Relaxed point defects in WN (P-6m2)

Each is one defect in a periodic cell, named by the atoms that it adds and removes. Nearby atoms may have rearranged, and its site needn't be the most stable one. Unless it was free, the lattice is the bulk crystal's, which may come from another functional.

Cu in place of one W atom (CuN32W31), relaxed in r2SCAN:
64
Lattice="-7.13 -2.4699 5.7821 1.426 -7.4097 5.7821 7.13 2.4699 5.7821" pbc="T T T"
N -1.456 -0.836 1.531
W -1.433 -2.467 2.891
N 0.009 -3.289 4.314
N 1.434 -0.824 4.327
N -1.431 -0.833 4.357
W -2.846 -4.938 5.784
W -0.009 -4.935 5.783
W 2.848 -4.945 5.784
Cu -7.107 -2.478 5.784
W -4.272 -2.472 5.784
W -1.426 -2.499 5.783
W 1.431 -2.479 5.784
W 0.009 0 5.783
W 2.866 0.003 5.784
W 5.71 0.014 5.783
N -4.262 -5.752 7.241
N -1.412 -5.767 7.223
N -2.849 -3.305 7.242
N 2.858 -3.292 7.237
N -1.431 -0.833 7.21
N 1.434 -0.824 7.241
N 4.284 -0.822 7.236
N 1.426 -5.724 7.314
N -5.677 -3.304 7.313
N 0.009 -3.288 7.254
W 1.419 -7.402 8.638
W -4.28 -7.398 8.675
W -1.432 -7.43 8.692
W -5.695 -4.934 8.676
W -2.837 -4.945 8.673
W 0.018 -4.918 8.692
W 2.85 -4.929 8.674
W -4.275 -2.473 8.677
W -1.433 -2.467 8.676
W 1.435 -2.463 8.673
W 4.293 -2.475 8.676
W 2.855 -0.004 8.672
N -1.456 -0.836 10.036
N 1.453 -0.834 10.036
N -2.862 -8.242 10.143
N -4.272 -5.761 10.113
N -1.422 -5.762 10.12
N 4.282 -5.767 10.099
N 1.436 -5.747 10.139
N -2.846 -3.292 10.113
N 0.007 -3.274 10.143
N 2.868 -3.282 10.108
N 5.719 -3.297 10.126
N 4.281 -0.835 10.107
W -1.438 -7.395 11.566
W -2.847 -4.937 11.566
W -0.015 -4.932 11.565
W 2.879 -4.918 11.566
W 5.701 -4.928 11.566
W 1.434 -2.467 11.566
N -2.862 -8.242 12.989
N -1.422 -5.762 13.011
N 4.282 -5.767 13.033
N 1.436 -5.747 12.992
N 0.006 -3.274 12.988
W -1.432 -7.43 14.439
W 0.019 -4.918 14.438
W 1.419 -7.402 14.493
N 1.426 -5.724 15.817

Cu in place of one N atom (CuN31W32), relaxed in r2SCAN:
64
Lattice="-7.13 -2.4699 5.7821 1.426 -7.4097 5.7821 7.13 2.4699 5.7821" pbc="T T T"
W 2.843 0.005 2.902
W 0.001 -0.115 2.97
N 0.015 -3.254 4.317
N -2.839 -3.301 4.351
N -1.463 -0.818 4.355
N 1.466 -0.826 4.356
W -0.114 -4.874 5.694
W -4.287 -2.465 5.771
W -1.414 -2.452 5.784
W 1.42 -2.466 5.777
W 4.274 -2.468 5.784
W 0.011 -0.005 5.79
W 2.872 -0.011 5.793
W 5.7 0.002 5.784
Cu 1.411 -5.754 7.228
N -1.449 -5.748 7.228
N -5.711 -3.305 7.228
N -2.865 -3.286 7.228
N -0.025 -3.281 7.228
N 2.88 -3.281 7.228
N -1.42 -0.814 7.228
N 1.43 -0.821 7.228
N 4.3 -0.836 7.228
N 5.707 1.616 7.228
W -1.432 -7.407 8.678
W -2.861 -4.959 8.671
W -5.706 -4.928 8.657
W -1.414 -2.452 8.671
W 1.42 -2.466 8.678
W 4.274 -2.468 8.672
W 0.011 -0.005 8.665
W 2.872 -0.011 8.662
W 5.7 0.002 8.672
W -0.114 -4.874 8.762
W 2.952 -4.883 8.753
N -2.83 -8.267 10.099
N -1.453 -5.795 10.139
N 4.3 -5.797 10.138
N -4.301 -5.734 10.1
N -2.839 -3.301 10.104
N 0.015 -3.254 10.139
N 2.829 -3.264 10.137
N 5.677 -3.326 10.099
N -1.463 -0.818 10.1
N 1.466 -0.826 10.099
N 1.429 -5.765 10.166
W -4.178 -7.353 11.485
W 0.001 -0.115 11.485
W -1.437 -7.414 11.58
W -0.002 -4.938 11.571
W 2.862 -4.947 11.572
W 5.698 -4.937 11.559
W 1.424 -2.458 11.58
W 4.269 -2.489 11.566
N -2.845 -8.221 13.01
N -1.407 -5.759 13.01
N 1.432 -5.767 13.01
N 4.278 -5.768 13.01
N 0.006 -3.312 13.01
N 2.847 -3.303 13.01
W -1.437 -7.414 14.44
W -0.002 -4.938 14.448
W 2.862 -4.947 14.447
N 1.429 -5.765 15.854
